Relaxed crystal structures

AgOF (P-1), relaxed in r2SCAN:
{"group": "P-1", "cell": {"a": 3.231, "b": 3.597, "c": 7.81, "alpha": 96.24, "beta": 95.24, "gamma": 88.15}, "sites": [["Ag", "2i", 0.1942, 0.21, 0.3349], ["O", "2i", -0.0603, 0.1385, 0.0457], ["F", "2i", 0.3087, 0.2876, 0.6453]]}

AgOF (P21/c), relaxed in r2SCAN:
{"group": "P2_1/c", "cell": {"a": 5.272, "b": 5.175, "c": 6.908, "beta": 121.58}, "sites": [["Ag", "4e", 0.137, 0.2354, 0.152], ["O", "4e", -0.1463, -0.054, 0.1008], ["F", "4e", 0.3551, 0.5252, 0.1226]]}
